Relaxed crystal structures

Rb2GeSe3 (C2/m), relaxed in r2SCAN:
{"group": "C2/m", "cell": {"a": 14.04, "b": 7.196, "c": 10.101, "beta": 124.76}, "sites": [["Rb", "4i", 0.0859, 0, 0.3686], ["Rb", "4i", 0.3096, 0, 0.182], ["Ge", "4i", 0.3802, 0, 0.8148], ["Se", "4g", 0, 0.2511, 0], ["Se", "4i", 0.2012, 0, 0.7742], ["Se", "4i", 0.3874, 0, 0.5928]]}
